Relaxed structures: P-6m2 WC(10-10) on P63/mmc Ru(10-10)

3 cells of WC(10-10) on 2 of Ru(10-10), with [0001] along [1-210]; the film is strained by −2.1% and −4.7% in the plane and +2.0% along its normal. The learned potential PET-MAD placed the film on the substrate, for up to three pairs of terminations. DFT then relaxed up to 6 Å on each side of the interface, with the rest of the substrate held and the rest of the film rigid, and the same atoms of each slab alone.

The interface (15 C, 20 Ru and 15 W atoms), relaxed in r2SCAN+rVV10:
50
Lattice="2.6992 0 0 0 8.5338 0 0 0 35.84" pbc="T T F"
Ru 0.001 3.196 6.625
Ru 0.001 7.463 6.625
Ru 1.352 1.063 7.287
Ru 1.352 5.33 7.287
Ru 1.349 3.199 8.81
Ru 1.349 7.466 8.81
Ru 0 1.065 9.58
Ru 0 5.332 9.58
Ru 2.698 3.2 11.164
Ru 2.698 7.466 11.164
Ru 1.349 1.067 11.937
Ru 1.349 5.333 11.921
Ru 1.349 3.199 13.53
Ru 1.349 7.468 13.529
Ru 2.698 5.332 14.206
Ru 0 1.065 14.257
Ru 0 3.204 15.806
Ru 0 7.461 15.805
Ru 1.348 5.336 16.483
Ru 1.351 1.066 16.576
C 1.354 2.444 18.128
C 1.354 8.228 18.132
C 1.354 5.336 18.386
W 0.004 1.069 19.046
W 0.005 3.884 18.972
W 0.005 6.788 18.973
C 1.354 1.069 20.734
C 1.354 3.899 20.67
C 1.354 6.773 20.67
W 0.005 5.336 21.539
W 0.004 2.492 21.566
W 0.004 8.181 21.566
C 1.354 2.492 23.245
C 1.354 5.336 23.245
C 1.354 8.181 23.245
W 0.005 1.069 24.114
W 0.005 3.914 24.114
W 0.005 6.758 24.114
C 1.352 1.07 25.816
C 1.352 3.914 25.816
C 1.352 6.759 25.816
W 0.004 2.492 26.692
W 0.004 5.337 26.692
W 0.004 8.181 26.692
C 1.351 2.491 28.394
C 1.351 5.335 28.394
C 1.351 8.18 28.394
W 0.003 1.069 29.189
W 0.003 3.914 29.189
W 0.003 6.758 29.189

The strained slab of P-6m2 WC(10-10) alone (15 C and 15 W atoms), relaxed in r2SCAN+rVV10:
30
Lattice="2.6992 0 0 0 8.5338 0 0 0 24" pbc="T T F"
C 1.36 2.532 6.533
C 1.36 5.377 6.533
C 1.36 8.221 6.533
W 0.011 1.11 7.221
W 0.011 3.954 7.221
W 0.011 6.799 7.221
C 1.36 1.109 8.928
C 1.36 3.954 8.928
C 1.36 6.799 8.928
W 0.011 2.532 9.801
W 0.011 5.376 9.801
W 0.011 8.221 9.801
C 1.36 2.532 11.491
C 1.36 5.377 11.491
C 1.36 8.221 11.491
W 0.011 1.109 12.359
W 0.011 3.954 12.359
W 0.011 6.799 12.359
C 1.358 1.11 14.061
C 1.358 3.954 14.061
C 1.358 6.799 14.061
W 0.01 2.532 14.938
W 0.01 5.377 14.938
W 0.01 8.222 14.938
C 1.357 2.531 16.639
C 1.357 5.376 16.639
C 1.357 8.22 16.639
W 0.009 1.109 17.434
W 0.009 3.954 17.434
W 0.009 6.799 17.434
